Relaxed structures from a DFT study of a vacancy of N at the 180° domain wall on (21-30) in wurtzite AlN

They can include metastable forms and reference structures, such as a clean host or a free molecule. Learned potentials proposed many of the starting structures, and made any amorphous part.

The defect with the wall at one place (Al108N107, charge +1), relaxed in r2SCAN+rVV10:
215
Lattice="9.9454 0 0 0 8.2116 0 -0.0002 2.931 27.5021" pbc="T T T"
N 2.646 0.24 0.376
N 7.618 0.24 0.376
Al 4.56 0.252 0.381
Al 9.533 0.252 0.381
N 0.158 1.983 0.716
Al 2.074 1.97 0.718
N 5.131 1.983 0.716
Al 7.046 1.97 0.717
N 2.642 5.526 1.399
Al 4.562 5.529 1.404
N 7.615 5.526 1.399
Al 9.535 5.529 1.404
N 0.172 7.279 1.713
Al 2.059 7.272 1.702
N 5.145 7.279 1.713
Al 7.032 7.272 1.702
N 2.656 2.59 2.392
Al 4.547 2.588 2.383
N 7.629 2.59 2.392
Al 9.519 2.588 2.383
N 0.171 4.341 2.732
Al 2.062 4.346 2.72
N 5.143 4.341 2.732
Al 7.035 4.346 2.72
N 2.652 7.866 3.404
Al 4.549 7.869 3.404
N 7.625 7.866 3.404
Al 9.521 7.868 3.404
N 0.166 1.415 3.746
Al 2.064 1.412 3.74
N 5.139 1.415 3.745
Al 7.037 1.412 3.74
N 2.653 4.931 4.423
Al 4.549 4.931 4.419
N 7.625 4.931 4.423
Al 9.522 4.931 4.419
N 0.166 6.691 4.761
Al 2.065 6.691 4.751
N 5.139 6.691 4.76
Al 7.038 6.691 4.751
N 2.652 2 5.44
Al 4.55 2 5.431
N 7.625 2 5.44
Al 9.523 1.999 5.431
N 0.166 3.759 5.78
Al 2.064 3.759 5.768
N 5.138 3.759 5.779
Al 7.036 3.759 5.769
Al 4.55 7.279 6.445
Al 9.522 7.278 6.445
N 2.652 7.278 6.455
N 7.625 7.278 6.456
N 0.165 0.825 6.796
Al 2.063 0.826 6.783
N 5.138 0.826 6.795
Al 7.035 0.826 6.784
N 2.651 4.346 7.472
Al 4.548 4.346 7.461
N 7.624 4.346 7.473
Al 9.52 4.345 7.461
N 0.165 6.105 7.814
Al 2.063 6.105 7.798
N 5.136 6.106 7.812
Al 7.034 6.105 7.798
N 2.649 1.412 8.489
Al 4.548 1.413 8.476
N 7.623 1.412 8.489
Al 9.52 1.414 8.475
N 0.164 3.173 8.829
Al 2.062 3.171 8.811
N 5.135 3.172 8.827
Al 7.031 3.171 8.811
N 2.647 6.692 9.506
Al 4.546 6.694 9.492
N 7.622 6.692 9.508
Al 9.517 6.698 9.486
N 0.162 8.454 9.848
Al 2.062 8.452 9.831
N 5.134 8.453 9.845
Al 7.03 8.453 9.831
N 2.648 3.759 10.518
Al 4.547 3.758 10.507
N 7.619 3.76 10.518
Al 9.512 3.758 10.502
Al 2.063 5.514 10.84
Al 7.026 5.515 10.841
N 0.163 5.514 10.866
N 5.13 5.519 10.861
N 2.645 9.038 11.539
Al 4.546 9.037 11.528
N 7.621 9.04 11.54
Al 9.515 9.041 11.525
N 0.164 2.6 11.879
Al 2.064 2.586 11.855
N 5.132 2.588 11.876
Al 7.026 2.589 11.857
Al 4.546 6.106 12.543
Al 9.499 6.147 12.5
N 2.626 6.099 12.554
N 7.627 6.099 12.555
N 0.162 7.863 12.898
Al 2.062 7.87 12.887
N 5.13 7.86 12.889
Al 7.024 7.87 12.885
Al 9.508 3.131 13.562
N 2.636 3.178 13.562
Al 4.547 3.167 13.567
N 7.637 3.188 13.564
Al 2.119 4.928 13.909
N 5.129 4.928 13.903
Al 7.021 4.933 13.906
N 2.658 8.45 14.579
Al 4.547 8.455 14.591
N 7.628 8.455 14.577
Al 9.508 8.46 14.593
N 0.159 2 14.895
Al 2.083 1.985 14.899
N 5.124 1.993 14.891
Al 7.042 1.99 14.894
N 2.617 5.525 15.579
Al 4.557 5.543 15.583
N 7.643 5.533 15.558
Al 9.542 5.556 15.605
N 0.168 7.279 15.901
Al 2.082 7.274 15.919
N 5.13 7.27 15.913
Al 7.046 7.268 15.913
Al 0.266 2.593 16.688
N 2.176 2.581 16.668
Al 5.229 2.597 16.681
N 7.147 2.587 16.663
Al 2.745 4.307 17.028
N 4.657 4.332 17.002
Al 7.72 4.311 17.014
N 9.643 4.329 16.996
Al 0.262 7.874 17.711
N 2.179 7.868 17.686
Al 5.233 7.872 17.706
N 7.154 7.868 17.681
Al 2.765 9.614 18.008
N 4.65 9.622 18
Al 7.731 9.616 18.002
N 9.62 9.621 17.998
Al 0.278 4.934 18.691
N 2.164 4.933 18.681
Al 5.246 4.933 18.685
N 7.139 4.933 18.671
Al 2.76 6.69 19.026
N 4.651 6.685 19.018
Al 7.73 6.691 19.021
N 9.622 6.684 19.016
Al 0.271 10.21 19.709
N 2.168 10.209 19.692
Al 5.245 10.211 19.708
N 7.141 10.209 19.689
Al 2.757 3.754 20.046
N 4.655 3.758 20.029
Al 7.727 3.755 20.04
N 9.625 3.758 20.027
Al 0.27 7.274 20.724
N 2.166 7.274 20.71
Al 5.243 7.274 20.724
N 7.14 7.273 20.708
N 4.653 9.034 21.047
N 9.625 9.034 21.046
Al 2.754 9.034 21.057
Al 7.726 9.034 21.055
Al 0.268 4.341 21.734
N 2.165 4.342 21.725
Al 5.241 4.342 21.734
N 7.138 4.343 21.722
Al 2.754 6.101 22.073
N 4.652 6.101 22.065
Al 7.726 6.101 22.072
N 9.624 6.1 22.064
N 2.165 9.621 22.743
N 7.138 9.621 22.742
Al 0.266 9.62 22.752
Al 5.239 9.621 22.752
Al 2.755 3.169 23.085
N 4.652 3.17 23.079
Al 7.727 3.169 23.083
N 9.624 3.169 23.078
Al 0.268 6.688 23.764
N 2.165 6.685 23.759
Al 5.24 6.688 23.764
N 7.138 6.685 23.758
Al 2.756 8.444 24.099
N 4.652 8.446 24.099
Al 7.728 8.444 24.099
N 9.625 8.445 24.098
Al 0.269 3.754 24.782
N 2.161 3.759 24.772
Al 5.242 3.754 24.782
N 7.134 3.759 24.771
Al 2.757 5.512 25.121
N 4.648 5.511 25.112
Al 7.73 5.512 25.12
N 9.62 5.51 25.112
Al 0.272 9.04 25.801
N 2.159 9.033 25.79
Al 5.245 9.04 25.802
N 7.132 9.033 25.79
Al 2.742 10.783 26.099
N 4.662 10.785 26.104
Al 7.714 10.783 26.098
N 9.634 10.785 26.104
Al 0.258 6.129 26.786
N 2.173 6.117 26.787
Al 5.23 6.13 26.786
N 7.146 6.117 26.787
Al 2.744 7.849 27.122
Al 7.717 7.849 27.122
N 4.659 7.86 27.127
N 9.631 7.86 27.127

The defect with the wall at one place (Al108N107, charge +1), relaxed in r2SCAN+rVV10:
215
Lattice="9.9454 0 0 0 8.2116 0 -0.0002 2.931 27.5021" pbc="T T T"
N 2.646 0.24 0.376
N 7.618 0.24 0.376
Al 4.56 0.252 0.381
Al 9.533 0.251 0.381
N 0.159 1.983 0.715
Al 2.074 1.97 0.717
N 5.131 1.983 0.716
Al 7.047 1.97 0.717
N 2.643 5.526 1.399
Al 4.562 5.529 1.405
N 7.615 5.526 1.399
Al 9.535 5.529 1.405
N 0.173 7.278 1.713
Al 2.059 7.272 1.702
N 5.146 7.278 1.713
Al 7.032 7.272 1.702
N 2.657 2.589 2.391
Al 4.547 2.588 2.383
N 7.629 2.589 2.391
Al 9.52 2.588 2.383
N 0.171 4.341 2.731
Al 2.062 4.345 2.72
N 5.144 4.341 2.731
Al 7.035 4.346 2.721
N 2.653 7.866 3.404
Al 4.549 7.868 3.404
N 7.625 7.866 3.404
Al 9.522 7.868 3.404
N 0.167 1.414 3.745
Al 2.065 1.412 3.74
N 5.14 1.414 3.745
Al 7.037 1.412 3.74
N 2.654 4.93 4.423
Al 4.55 4.93 4.419
N 7.626 4.93 4.423
Al 9.522 4.93 4.419
N 0.167 6.69 4.76
Al 2.066 6.691 4.751
N 5.14 6.69 4.76
Al 7.039 6.691 4.751
N 2.653 1.999 5.439
Al 4.551 1.999 5.431
N 7.626 1.999 5.439
Al 9.524 1.999 5.431
N 0.167 3.758 5.779
Al 2.065 3.758 5.768
N 5.14 3.758 5.779
Al 7.037 3.758 5.769
Al 4.551 7.278 6.445
Al 9.523 7.277 6.445
N 2.653 7.277 6.454
N 7.626 7.277 6.456
N 0.166 0.825 6.794
Al 2.064 0.825 6.782
N 5.139 0.825 6.793
Al 7.036 0.825 6.783
N 2.652 4.345 7.472
Al 4.55 4.345 7.461
N 7.625 4.345 7.473
Al 9.522 4.344 7.461
N 0.166 6.103 7.814
Al 2.065 6.104 7.797
N 5.138 6.105 7.811
Al 7.035 6.104 7.799
N 2.651 1.412 8.487
Al 4.549 1.412 8.475
N 7.624 1.411 8.488
Al 9.521 1.412 8.474
N 0.165 3.171 8.828
Al 2.064 3.17 8.812
N 5.137 3.172 8.827
Al 7.033 3.17 8.812
N 2.649 6.69 9.505
Al 4.548 6.693 9.491
N 7.624 6.69 9.508
Al 9.518 6.695 9.488
N 0.164 8.451 9.846
Al 2.063 8.451 9.828
N 5.136 8.451 9.842
Al 7.032 8.452 9.83
N 2.65 3.758 10.519
Al 4.548 3.758 10.508
N 7.621 3.758 10.52
Al 9.514 3.756 10.502
Al 2.064 5.514 10.839
Al 7.03 5.514 10.844
N 0.165 5.512 10.867
N 5.133 5.519 10.862
N 2.647 9.038 11.535
Al 4.547 9.036 11.524
N 7.623 9.039 11.537
Al 9.515 9.036 11.521
N 0.164 2.593 11.877
Al 2.064 2.584 11.856
N 5.133 2.586 11.876
Al 7.029 2.586 11.86
Al 4.55 6.107 12.544
Al 9.509 6.132 12.514
N 2.631 6.105 12.552
N 7.631 6.1 12.56
N 0.163 7.861 12.895
Al 2.063 7.875 12.883
N 5.132 7.863 12.887
Al 7.027 7.872 12.884
Al 9.511 3.139 13.555
N 2.632 3.171 13.564
Al 4.55 3.168 13.561
N 7.632 3.182 13.567
Al 2.132 4.928 13.899
N 5.124 4.931 13.905
Al 7.021 4.929 13.9
N 2.652 8.457 14.575
Al 4.546 8.451 14.584
N 7.625 8.458 14.577
Al 9.51 8.453 14.584
N 0.168 2.006 14.916
Al 2.062 1.994 14.933
N 5.138 1.997 14.914
Al 7.027 1.998 14.931
N 2.641 5.516 15.591
Al 4.545 5.524 15.611
N 7.634 5.516 15.588
Al 9.493 5.549 15.678
N 0.161 7.271 15.897
Al 2.084 7.276 15.907
N 5.121 7.268 15.908
Al 7.037 7.276 15.905
N 2.645 2.598 16.591
Al 4.561 2.61 16.597
N 7.616 2.6 16.591
Al 9.526 2.609 16.599
N 0.166 4.341 16.919
Al 2.082 4.325 16.939
N 5.127 4.346 16.929
Al 7.037 4.325 16.938
Al 0.265 7.88 17.703
N 2.175 7.863 17.677
Al 5.231 7.876 17.699
N 7.147 7.862 17.676
Al 2.75 9.594 18.036
N 4.663 9.609 18.02
Al 7.715 9.593 18.035
N 9.634 9.608 18.017
Al 0.263 4.944 18.729
N 2.178 4.938 18.7
Al 5.229 4.943 18.724
N 7.151 4.938 18.699
Al 2.762 6.685 19.021
N 4.646 6.692 19.017
Al 7.73 6.685 19.019
N 9.619 6.69 19.011
Al 0.273 10.211 19.702
N 2.163 10.212 19.695
Al 5.245 10.211 19.703
N 7.136 10.213 19.695
Al 2.758 3.756 20.039
N 4.649 3.753 20.034
Al 7.729 3.758 20.037
N 9.621 3.753 20.03
Al 0.27 7.28 20.724
N 2.166 7.277 20.706
Al 5.243 7.281 20.724
N 7.14 7.278 20.706
N 4.652 9.038 21.049
N 9.625 9.038 21.047
Al 2.755 9.035 21.06
Al 7.727 9.035 21.06
Al 0.269 4.341 21.738
N 2.165 4.341 21.724
Al 5.242 4.342 21.738
N 7.138 4.342 21.724
Al 2.753 6.102 22.07
N 4.652 6.102 22.062
Al 7.725 6.102 22.069
N 9.624 6.101 22.06
N 2.165 9.622 22.744
N 7.138 9.622 22.744
Al 0.266 9.621 22.753
Al 5.239 9.622 22.753
Al 2.755 3.17 23.085
N 4.651 3.171 23.081
Al 7.727 3.171 23.084
N 9.623 3.17 23.08
Al 0.267 6.688 23.762
N 2.165 6.686 23.756
Al 5.24 6.689 23.763
N 7.138 6.686 23.756
Al 2.755 8.444 24.1
N 4.652 8.446 24.099
Al 7.728 8.444 24.1
N 9.624 8.446 24.098
Al 0.269 3.755 24.784
N 2.16 3.759 24.772
Al 5.242 3.755 24.784
N 7.133 3.759 24.772
Al 2.757 5.513 25.12
N 4.648 5.511 25.111
Al 7.73 5.513 25.119
N 9.62 5.511 25.111
Al 0.272 9.04 25.802
N 2.159 9.033 25.79
Al 5.245 9.04 25.802
N 7.131 9.033 25.79
Al 2.742 10.783 26.099
N 4.662 10.785 26.104
Al 7.714 10.783 26.099
N 9.634 10.785 26.104
Al 0.258 6.13 26.785
N 2.173 6.117 26.786
Al 5.23 6.13 26.786
N 7.146 6.117 26.787
Al 2.744 7.849 27.122
Al 7.717 7.848 27.123
N 4.659 7.86 27.127
N 9.631 7.86 27.127
